Relaxed point defects in Al2WO6 (Pbcn)

Each is one defect in a periodic cell, named by the atoms that it adds and removes. Nearby atoms may have rearranged, and its site needn't be the most stable one. Unless it was free, the lattice is the bulk crystal's, which may come from another functional.

One O vacancy (Al32O95W16), relaxed in r2SCAN+U:
143
Lattice="0 0 9.6157 -8.8019 0 -4.8079 0 -16.1551 -9.6157" pbc="T T T"
Al -8.779 -15.38 -13.192
O -7.613 -14.135 -12.407
O -5.409 -15.541 -11.634
W -6.601 -14.288 -10.813
Al -8.787 -11.633 -10.811
O -7.781 -15.528 -10.005
O -3.402 -15.518 -10.05
O -7.608 -12.832 -9.987
O -7.789 -10.121 -10.002
O -5.573 -14.108 -9.226
O -5.419 -11.417 -9.237
Al -8.799 -15.317 -8.4
Al -4.38 -15.298 -8.432
Al -6.61 -12.586 -8.407
Al -2.207 -12.568 -8.402
O -7.776 -6.006 -7.699
O -7.609 -14.118 -7.593
O -3.192 -14.104 -7.607
O -7.794 -11.41 -7.58
O -3.402 -11.408 -7.573
O -7.624 -8.704 -7.623
O -5.365 -15.491 -6.809
O -0.982 -15.525 -6.774
O -5.59 -12.818 -6.835
O -1.173 -12.808 -6.842
O -5.438 -10.108 -6.813
O -5.605 -7.433 -6.787
W -6.582 -14.275 -6.002
W -2.154 -14.259 -6.013
Al -8.792 -11.654 -6
Al -4.39 -11.655 -5.995
Al -6.633 -8.887 -5.985
Al -2.216 -8.922 -5.997
W -4.441 -6.191 -5.973
O -7.763 -15.547 -5.195
O -3.346 -15.501 -5.226
O -7.605 -12.84 -5.173
O -3.192 -12.822 -5.172
O -7.79 -10.143 -5.196
O -3.395 -10.131 -5.198
O -7.591 -7.48 -5.184
O -3.219 -7.437 -5.214
O -7.656 -2.082 -5.173
O -7.889 -4.797 -5.13
O -5.561 -14.102 -4.411
O -1.156 -14.106 -4.408
O -5.415 -11.424 -4.435
O -1.006 -11.411 -4.432
O -5.604 -8.725 -4.374
O -1.212 -8.72 -4.393
O -5.442 -6.035 -4.383
O -5.746 -3.375 -4.321
W -6.43 -1.654 -3.729
Al -4.322 -15.246 -3.592
Al -6.606 -12.583 -3.595
Al -2.197 -12.577 -3.588
W -4.424 -9.961 -3.603
W -0.014 -9.95 -3.596
Al -6.662 -7.233 -3.61
Al -2.24 -7.238 -3.616
Al -4.447 -4.497 -3.564
O -3.182 -14.087 -2.789
O -7.792 -11.413 -2.771
O -3.394 -11.413 -2.765
O -7.624 -8.72 -2.801
O -3.235 -8.723 -2.826
O -7.831 -5.982 -2.817
O -3.423 -6.025 -2.783
O -3.239 -3.318 -2.777
O -7.824 -0.704 -2.766
O -1.032 -4.738 -2.085
O -0.992 -15.526 -1.974
O -5.588 -12.836 -2.026
O -1.176 -12.829 -2.017
O -5.431 -10.134 -2.002
O -1.029 -10.135 -2.008
O -1.276 -7.473 -2.033
O -5.635 -7.433 -1.988
O -5.468 -4.743 -2.004
O -5.684 -2.114 -1.957
W -0.033 -6.27 -1.288
W -2.169 -14.283 -1.168
Al -4.393 -11.656 -1.196
Al -6.61 -8.924 -1.204
Al -2.228 -8.937 -1.215
W -4.414 -6.234 -1.183
Al -2.216 -3.618 -1.235
Al -8.759 -0.873 -1.178
Al -4.446 -0.861 -1.204
Al -6.413 -3.569 -0.996
O -3.2 -12.828 -0.358
O -3.403 -10.133 -0.385
O -3.266 -7.489 -0.414
O -7.615 -7.431 -0.428
O -3.418 -4.761 -0.374
O -7.778 -4.697 -0.418
O -3.229 -2.046 -0.393
O -7.586 -2.094 -0.339
O -1.159 -14.143 0.406
O -1.006 -11.43 0.379
O -1.23 -8.761 0.407
O -5.619 -8.714 0.422
O -1.15 -6.16 0.395
O -5.427 -6.026 0.412
O -1.229 -3.378 0.357
O -1.006 -0.655 0.42
O -5.406 -0.634 0.428
O -5.512 -3.317 0.503
Al -0.298 -4.781 1.073
W -4.433 -9.963 1.214
W -0.013 -9.951 1.2
Al -2.251 -7.292 1.224
Al -6.614 -7.231 1.213
Al -8.777 -4.496 1.213
W -2.195 -1.904 1.19
Al -4.381 -4.539 1.259
W -6.585 -1.844 1.293
O -3.218 -8.722 2.004
O -3.408 -6.031 2.038
O -7.798 -0.621 2.025
O -3.362 -0.62 1.957
O -7.603 -3.315 2.069
O -3.209 -3.332 2.055
O -1.025 -10.122 2.801
O -1.201 -7.432 2.837
O -5.443 -4.734 2.838
O -1.004 -4.704 2.753
O -1.158 -2.064 2.786
O -5.559 -1.992 2.846
Al -4.296 -0.792 3.542
W -0.002 -6.204 3.621
Al -2.212 -3.57 3.624
Al -8.8 -0.854 3.639
Al -6.724 -3.621 3.698
O -3.209 -2.03 4.408
O -3.427 -4.722 4.468
O -5.298 -0.519 5.128
O -1.044 -6.017 5.168
O -1.194 -3.326 5.183
O -0.985 -0.645 5.238
W -2.19 -1.878 6.02
O -3.418 -0.644 6.795
O -1.189 -2.043 7.61
